Relaxed surfaces of Ti2HfP (P42/n)

Miller indices refer to the conventional cell with roughly a = 10.2 Å, c = 5.1 Å. A slab's termination, or an adsorbate's site, needn't be the most stable one. Unless it was free, the lattice is the bulk crystal's, which may come from another functional.

A (110) slab (8 Hf, 8 P and 16 Ti atoms), relaxed in RPBE:
32
Lattice="5.1898 0 0 0 14.52 0 0 0 20.744" pbc="T T F"
Hf 2.674 1.303 7.728
Hf 2.516 8.563 7.728
Ti 3.968 3.944 7.785
Ti 1.222 11.204 7.785
P 0.109 1.826 7.909
P 5.081 9.086 7.909
Hf 0.141 6.458 8.083
Hf 5.049 13.718 8.083
P 2.738 6.034 8.5
P 2.452 13.294 8.5
Ti 1.43 3.766 9.013
Ti 3.76 11.026 9.013
Ti 1.356 0.718 10.122
Ti 3.834 7.978 10.122
Ti 4.023 2.259 10.234
Ti 1.167 9.519 10.234
Ti 4.023 5.001 10.51
Ti 1.167 12.261 10.51
Ti 1.356 6.542 10.622
Ti 3.834 13.802 10.622
Ti 1.43 3.494 11.731
Ti 3.76 10.754 11.731
P 2.738 1.226 12.244
P 2.452 8.486 12.244
Hf 0.141 0.802 12.661
Hf 5.049 8.062 12.661
P 0.109 5.434 12.835
P 5.081 12.694 12.835
Ti 3.968 3.316 12.959
Hf 2.674 5.957 13.016
Ti 1.222 10.576 12.959
Hf 2.516 13.217 13.016

A (110) slab with N added as an adsorbate (8 Hf, 1 N, 8 P and 16 Ti atoms), relaxed in RPBE with the first 16 atoms held:
33
Lattice="5.1898 0 0 0 14.52 0 0 0 20.744" pbc="T T F"
Hf 2.674 1.303 6.478
Ti 3.968 3.944 6.535
Hf 2.516 8.563 6.478
Ti 1.222 11.204 6.535
P 0.109 1.826 6.659
P 5.081 9.086 6.659
Hf 0.141 6.458 6.833
Hf 5.049 13.718 6.833
P 2.738 6.034 7.25
P 2.452 13.294 7.25
Ti 1.43 3.766 7.763
Ti 3.76 11.026 7.763
Ti 1.356 0.718 8.872
Ti 3.834 7.978 8.872
Ti 4.023 2.259 8.984
Ti 1.167 9.519 8.984
Ti 4.028 4.996 9.256
Ti 1.19 12.262 9.267
Ti 1.345 6.522 9.362
Ti 3.852 13.81 9.356
Ti 1.44 3.48 10.469
Ti 3.853 10.691 10.69
P 2.388 8.416 10.939
P 2.745 1.233 10.961
Hf 0.153 0.836 11.412
Hf 5.021 7.985 11.502
P 0.094 5.361 11.585
P 5.173 12.774 11.56
Ti 3.95 3.278 11.744
Hf 2.655 5.903 11.771
Hf 2.596 13.275 11.774
Ti 1.26 10.544 11.898
N 4.763 9.864 12.271
